Relaxed structures from a DFT study of the reaction GeH4 → GeH3* + H* (dissociative adsorption) on bare W(110)

They can include metastable forms and reference structures, such as a clean host or a free molecule. Learned potentials proposed many of the starting structures, and made any amorphous part.

A slab (GeH4W64), relaxed in r2SCAN+rVV10 with the first 32 atoms held:
69
Lattice="10.9511 0 0 -3.6504 10.3248 0 0 0 25" pbc="T T F"
W 0.913 1.291 6
W 3.65 1.291 6
W 6.388 1.291 6
W 9.126 1.291 6
W 0 3.872 6
W 2.738 3.872 6
W 5.475 3.872 6
W 8.213 3.872 6
W -0.913 6.453 6
W 1.825 6.453 6
W 4.563 6.453 6
W 7.301 6.453 6
W -1.825 9.034 6
W 0.913 9.034 6
W 3.65 9.034 6
W 6.388 9.034 6
W 0 0 8.235
W 2.738 0 8.235
W 5.476 0 8.235
W 8.213 0 8.235
W -0.913 2.581 8.235
W 1.825 2.581 8.235
W 4.563 2.581 8.235
W 7.301 2.581 8.235
W -1.825 5.162 8.235
W 0.913 5.162 8.235
W 3.65 5.162 8.235
W 6.388 5.162 8.235
W -2.738 7.744 8.235
W 0 7.744 8.235
W 2.738 7.744 8.235
W 5.475 7.744 8.235
W 0.9 1.273 10.452
W 3.644 1.292 10.487
W 6.374 1.3 10.487
W 9.118 1.291 10.479
W 0.005 3.866 10.489
W 2.742 3.869 10.485
W 5.472 3.877 10.487
W 8.217 3.87 10.47
W -0.898 6.443 10.482
W 1.833 6.45 10.489
W 4.575 6.471 10.452
W 7.314 6.452 10.477
W -1.82 9.023 10.477
W 0.916 9.031 10.47
W 3.647 9.041 10.479
W 6.395 9.029 10.474
W -1.8 5.136 12.639
W 6.42 5.15 12.631
W -2.726 7.735 12.641
W 0.034 7.729 12.639
W 5.505 7.743 12.639
W -3.639 10.297 12.639
W -0.89 10.299 12.631
W 4.575 10.316 12.634
W 5.475 0.005 12.666
W 1.791 2.512 12.679
W 4.535 2.601 12.732
W 7.296 2.581 12.666
W 10.004 2.574 12.65
W 0.917 5.16 12.7
W 3.705 5.218 12.68
W 2.733 7.779 12.65
H 0.344 1.652 13.741
H 4.032 6.869 13.741
H 5.849 1.672 13.778
Ge 2.795 3.833 14.557
H 2.671 3.897 16.076

A slab (GeH4W64), relaxed in r2SCAN+rVV10 with the first 32 atoms held:
69
Lattice="10.9511 0 0 -3.6504 10.3248 0 0 0 25" pbc="T T F"
W 0.913 1.291 6
W 3.65 1.291 6
W 6.388 1.291 6
W 9.126 1.291 6
W 0 3.872 6
W 2.738 3.872 6
W 5.476 3.872 6
W 8.213 3.872 6
W -0.913 6.453 6
W 1.825 6.453 6
W 4.563 6.453 6
W 7.301 6.453 6
W -1.825 9.034 6
W 0.913 9.034 6
W 3.65 9.034 6
W 6.388 9.034 6
W 0 0 8.235
W 2.738 0 8.235
W 5.476 0 8.235
W 8.213 0 8.235
W -0.913 2.581 8.235
W 1.825 2.581 8.235
W 4.563 2.581 8.235
W 7.301 2.581 8.235
W -1.825 5.162 8.235
W 0.913 5.162 8.235
W 3.65 5.162 8.235
W 6.388 5.162 8.235
W -2.738 7.744 8.235
W 0 7.744 8.235
W 2.738 7.744 8.235
W 5.476 7.744 8.235
W 0.916 1.285 10.486
W 3.646 1.294 10.484
W 6.383 1.297 10.489
W 9.122 1.292 10.47
W 0.014 3.862 10.487
W 2.744 3.87 10.486
W 5.489 3.89 10.451
W 8.221 3.871 10.479
W -0.909 6.446 10.478
W 1.822 6.456 10.47
W 4.558 6.465 10.477
W 7.294 6.458 10.474
W -1.838 9.016 10.452
W 0.905 9.037 10.489
W 3.636 9.044 10.482
W 6.375 9.035 10.477
W 8.188 0.026 12.639
W 10.92 0.012 12.631
W 7.336 2.588 12.65
W 3.628 5.188 12.631
W 6.378 5.19 12.639
W 9.114 5.171 12.633
W 0.005 7.708 12.65
W 8.184 7.744 12.639
W 2.704 7.758 12.639
W 5.463 7.752 12.641
W 5.472 0.003 12.7
W -0.908 2.582 12.666
W 1.852 2.562 12.731
W 4.597 2.652 12.679
W 0.913 5.157 12.665
W -0.969 10.269 12.679
H 6.045 3.511 13.741
H -1.295 8.616 13.742
H 0.539 3.491 13.777
Ge 3.595 1.33 14.556
H 3.677 1.271 16.079

A slab (GeH4W64), relaxed in r2SCAN+rVV10 with the first 32 atoms held:
69
Lattice="10.9511 0 0 -3.6504 10.3248 0 0 0 25" pbc="T T F"
W 0.913 1.291 6
W 3.65 1.291 6
W 6.388 1.291 6
W 9.126 1.291 6
W 0 3.872 6
W 2.738 3.872 6
W 5.475 3.872 6
W 8.213 3.872 6
W -0.913 6.453 6
W 1.825 6.453 6
W 4.563 6.453 6
W 7.301 6.453 6
W -1.825 9.034 6
W 0.913 9.034 6
W 3.65 9.034 6
W 6.388 9.034 6
W 0 0 8.235
W 2.738 0 8.235
W 5.476 0 8.235
W 8.213 0 8.235
W -0.913 2.581 8.235
W 1.825 2.581 8.235
W 4.563 2.581 8.235
W 7.301 2.581 8.235
W -1.825 5.162 8.235
W 0.913 5.162 8.235
W 3.65 5.162 8.235
W 6.388 5.162 8.235
W -2.738 7.744 8.235
W 0 7.744 8.235
W 2.738 7.744 8.235
W 5.475 7.744 8.235
W 0.9 1.292 10.478
W 3.638 1.272 10.452
W 6.381 1.293 10.489
W 9.112 1.301 10.483
W -0.004 3.874 10.471
W 2.741 3.867 10.486
W 5.471 3.875 10.485
W 8.208 3.878 10.489
W 1.839 6.443 10.487
W -0.905 6.452 10.479
W 4.569 6.451 10.487
W 7.314 6.471 10.452
W -1.832 9.039 10.474
W 0.916 9.027 10.479
W 3.647 9.037 10.471
W 6.383 9.046 10.478
W 2.708 0.001 12.64
W 8.18 0.015 12.639
W 10.939 0.008 12.642
W 1.793 2.594 12.632
W 10.014 2.607 12.639
W -2.748 7.771 12.639
W -0.012 7.752 12.634
W 5.453 7.769 12.632
W 4.507 2.525 12.679
W 7.297 2.584 12.7
W 3.678 5.143 12.731
W -1.79 5.169 12.65
W 0.917 5.164 12.666
W 6.422 5.234 12.679
W 2.738 7.738 12.666
W 1.831 10.29 12.651
H 4.181 0.872 13.743
H 7.871 6.092 13.742
H 2.364 6.072 13.777
Ge 5.421 3.909 14.556
H 5.496 3.866 16.08

A slab (GeH4W64), relaxed in r2SCAN+rVV10 with the first 32 atoms held:
69
Lattice="10.9511 0 0 -3.6504 10.3248 0 0 0 25" pbc="T T F"
W 0.913 1.291 6
W 3.65 1.291 6
W 6.388 1.291 6
W 9.126 1.291 6
W 0 3.872 6
W 2.738 3.872 6
W 5.475 3.872 6
W 8.213 3.872 6
W -0.913 6.453 6
W 1.825 6.453 6
W 4.563 6.453 6
W 7.301 6.453 6
W -1.825 9.034 6
W 0.913 9.034 6
W 3.65 9.034 6
W 6.388 9.034 6
W 0 0 8.235
W 2.738 0 8.235
W 5.476 0 8.235
W 8.213 0 8.235
W -0.913 2.581 8.235
W 1.825 2.581 8.235
W 4.563 2.581 8.235
W 7.301 2.581 8.235
W -1.825 5.162 8.235
W 0.913 5.162 8.235
W 3.65 5.162 8.235
W 6.388 5.162 8.235
W -2.738 7.744 8.235
W 0 7.744 8.235
W 2.738 7.744 8.235
W 5.475 7.744 8.235
W 0.919 1.285 10.487
W 3.65 1.288 10.483
W 6.383 1.296 10.489
W 9.123 1.293 10.471
W 0.015 3.863 10.488
W 2.744 3.871 10.488
W 5.489 3.889 10.452
W 8.222 3.872 10.477
W -0.908 6.444 10.479
W 1.823 6.456 10.47
W 4.557 6.463 10.479
W 7.3 6.455 10.472
W -1.839 9.016 10.452
W 0.907 9.035 10.489
W 3.635 9.043 10.483
W 6.377 9.035 10.478
W 8.197 0.018 12.644
W 10.925 0.012 12.635
W 7.339 2.577 12.638
W 3.638 5.187 12.645
W 6.403 5.175 12.636
W 9.104 5.164 12.636
W 0.011 7.706 12.648
W 8.188 7.741 12.639
W 2.709 7.754 12.639
W 5.465 7.764 12.639
W 5.478 0.015 12.714
W -0.898 2.576 12.668
W 1.842 2.551 12.724
W 4.61 2.639 12.68
W 0.927 5.153 12.663
W -0.961 10.268 12.678
H 4.956 4.284 13.735
H -1.3 8.613 13.736
H 0.543 3.499 13.777
Ge 3.641 1.294 14.557
H 3.656 1.295 16.082

A slab (GeH4W64), relaxed in r2SCAN+rVV10 with the first 32 atoms held:
69
Lattice="10.9511 0 0 -3.6504 10.3248 0 0 0 25" pbc="T T F"
W 0.913 1.291 6
W 3.65 1.291 6
W 6.388 1.291 6
W 9.126 1.291 6
W 0 3.872 6
W 2.738 3.872 6
W 5.475 3.872 6
W 8.213 3.872 6
W -0.913 6.453 6
W 1.825 6.453 6
W 4.563 6.453 6
W 7.301 6.453 6
W -1.825 9.034 6
W 0.913 9.034 6
W 3.65 9.034 6
W 6.388 9.034 6
W 0 0 8.235
W 2.738 0 8.235
W 5.476 0 8.235
W 8.213 0 8.235
W -0.913 2.581 8.235
W 1.825 2.581 8.235
W 4.563 2.581 8.235
W 7.301 2.581 8.235
W -1.825 5.162 8.235
W 0.913 5.162 8.235
W 3.65 5.162 8.235
W 6.388 5.162 8.235
W -2.738 7.744 8.235
W 0 7.744 8.235
W 2.738 7.744 8.235
W 5.475 7.744 8.235
W 0.899 1.273 10.452
W 3.644 1.291 10.488
W 6.373 1.299 10.487
W 9.117 1.291 10.477
W 0.005 3.867 10.49
W 2.737 3.874 10.483
W 5.469 3.878 10.487
W 8.216 3.87 10.472
W -0.897 6.444 10.483
W 1.831 6.452 10.489
W 4.577 6.471 10.453
W 7.312 6.452 10.477
W -1.819 9.024 10.479
W 0.915 9.032 10.47
W 3.646 9.043 10.48
W 6.389 9.034 10.473
W 8.236 -0.001 12.636
W 10 2.585 12.638
W -1.808 5.144 12.644
W 6.414 5.151 12.635
W -2.726 7.723 12.639
W 0.029 7.733 12.638
W 5.502 7.748 12.639
W 2.728 7.781 12.648
W -0.9 10.3 12.645
W 7.286 10.314 12.637
W 5.461 0.009 12.663
W 1.778 2.523 12.68
W 4.546 2.611 12.724
W 7.286 2.587 12.668
W 0.91 5.147 12.714
W 3.697 5.217 12.679
H 1.433 0.878 13.735
H 4.04 6.872 13.735
H 5.846 1.663 13.776
Ge 2.746 3.864 14.559
H 2.737 3.879 16.084

A slab (GeH4W64), relaxed in r2SCAN+rVV10 with the first 32 atoms held:
69
Lattice="10.9511 0 0 -3.6504 10.3248 0 0 0 25" pbc="T T F"
W 0.913 1.291 6
W 3.65 1.291 6
W 6.388 1.291 6
W 9.126 1.291 6
W 0 3.872 6
W 2.738 3.872 6
W 5.476 3.872 6
W 8.213 3.872 6
W -0.913 6.453 6
W 1.825 6.453 6
W 4.563 6.453 6
W 7.301 6.453 6
W -1.825 9.034 6
W 0.913 9.034 6
W 3.65 9.034 6
W 6.388 9.034 6
W 0 0 8.235
W 2.738 0 8.235
W 5.476 0 8.235
W 8.213 0 8.235
W -0.913 2.581 8.235
W 1.825 2.581 8.235
W 4.563 2.581 8.235
W 7.301 2.581 8.235
W -1.825 5.162 8.235
W 0.913 5.162 8.235
W 3.65 5.162 8.235
W 6.388 5.162 8.235
W -2.738 7.744 8.235
W 0 7.744 8.235
W 2.738 7.744 8.235
W 5.476 7.744 8.235
W 0.906 1.294 10.479
W 3.637 1.274 10.451
W 6.381 1.291 10.484
W 9.113 1.302 10.486
W 0.004 3.871 10.471
W 2.744 3.869 10.494
W 5.483 3.871 10.49
W 8.21 3.879 10.486
W 1.837 6.444 10.482
W 4.571 6.447 10.488
W -0.903 6.453 10.478
W 7.308 6.469 10.455
W -1.822 9.03 10.476
W 0.917 9.024 10.477
W 3.656 9.031 10.47
W 6.386 9.045 10.471
W 0.933 5.144 12.639
W -1.819 5.165 12.634
W -2.718 7.737 12.624
W 0.009 7.745 12.644
W 2.746 7.738 12.633
W -3.642 10.305 12.629
W -0.903 10.305 12.638
W 1.844 10.302 12.63
W 8.207 0.008 12.665
W 4.522 2.503 12.683
W -0.914 2.584 12.663
W 1.79 2.583 12.651
W 7.292 2.591 12.729
W 3.643 5.15 12.717
W 6.437 5.219 12.679
W 5.48 7.776 12.651
H 3.069 1.667 13.752
H 8.59 1.67 13.79
H 5.206 6.198 13.758
Ge 5.633 3.685 14.564
H 5.545 3.92 16.068
